Relaxed point defects in Ba4W3S7 (Fm-3m)

Each is one defect in a periodic cell, named by the atoms that it adds and removes. Nearby atoms may have rearranged, and its site needn't be the most stable one. Unless it was free, the lattice is the bulk crystal's, which may come from another functional.

One S vacancy (Ba24S41W18), relaxed in r2SCAN:
83
Lattice="7.1736 0 7.1736 -7.1736 -7.1736 0 14.3471 -14.3471 -14.3471" pbc="T T T"
S 8.905 -19.681 -12.61
S 12.433 -16.153 -12.609
W 14.286 -14.361 -12.568
Ba 9.174 -16.426 -12.317
S 14.367 -14.442 -10.058
Ba 12.261 -12.335 -9.372
Ba 9.192 -19.48 -9.315
Ba 12.23 -16.439 -9.316
Ba 16.391 -16.466 -9.235
S 12.474 -19.723 -9.06
S 8.932 -16.182 -9.051
W 7.114 -14.364 -9.103
S 5.299 -16.186 -9.047
S 8.936 -12.548 -9.047
S 11.525 -14.36 -7.265
S 14.286 -11.602 -7.264
W 14.274 -19.644 -7.247
S 14.282 -17.114 -7.229
W 7.118 -16.242 -7.235
S 2.714 -14.378 -7.214
W 5.245 -14.37 -7.224
W 8.993 -14.368 -7.235
S 17.039 -14.359 -7.227
W 19.569 -14.35 -7.246
W 7.12 -12.495 -7.224
S 7.128 -9.964 -7.214
S 12.418 -19.666 -5.445
S 8.933 -16.183 -5.418
W 7.123 -14.373 -5.354
S 5.305 -12.556 -5.401
S 8.94 -12.558 -5.408
S 1.774 -9.025 -5.369
S 12.482 -9.016 -5.408
Ba 12.203 -16.419 -5.169
Ba 12.217 -12.293 -5.19
Ba 16.344 -12.28 -5.168
Ba 2.029 -12.316 -5.134
Ba 5.065 -9.28 -5.134
Ba 9.199 -9.275 -5.145
S 14.278 -14.354 -4.458
S 7.133 -7.21 -4.416
S 7.126 -14.377 -2.819
S -0.062 -7.188 -2.762
Ba 5.061 -12.312 -2.096
Ba 9.196 -12.309 -2.11
Ba -2.129 -9.268 -2.063
Ba 2.022 -9.273 -2.104
Ba 12.233 -9.273 -2.11
Ba 16.373 -9.277 -2.116
Ba 2.018 -5.121 -2.063
S 12.472 -12.549 -1.866
W 7.13 -7.207 -1.883
S 5.314 -9.023 -1.83
S 8.945 -9.022 -1.834
S 5.31 -5.387 -1.821
S 8.946 -5.392 -1.83
S 7.13 -11.613 -0.024
S -0.027 -9.982 -0.02
W 7.133 -9.083 -0.012
W -5.398 -7.198 -0.03
S 2.732 -7.225 -0.02
W 5.26 -7.211 -0.007
W 9.006 -7.209 -0.012
S 11.536 -7.208 -0.024
W 7.134 -5.337 -0.007
W -0.051 -1.851 -0.03
S -2.876 -7.282 0.087
S 0.033 -4.373 0.088
S 5.322 -9.028 1.813
S 5.323 -5.4 1.823
S 8.951 -5.399 1.813
W 7.134 -7.211 1.868
Ba 2.053 -9.305 2.045
Ba 2.084 -5.216 2.092
Ba -2.111 -5.138 2.073
Ba 12.241 -5.145 2.055
Ba 5.138 -2.159 2.091
S -0.026 -7.224 2.706
W -0.061 -7.189 5.232
Ba 5.054 -5.129 5.216
S 1.765 -5.341 5.275
S 5.266 -1.841 5.275
S 8.921 -1.823 5.298
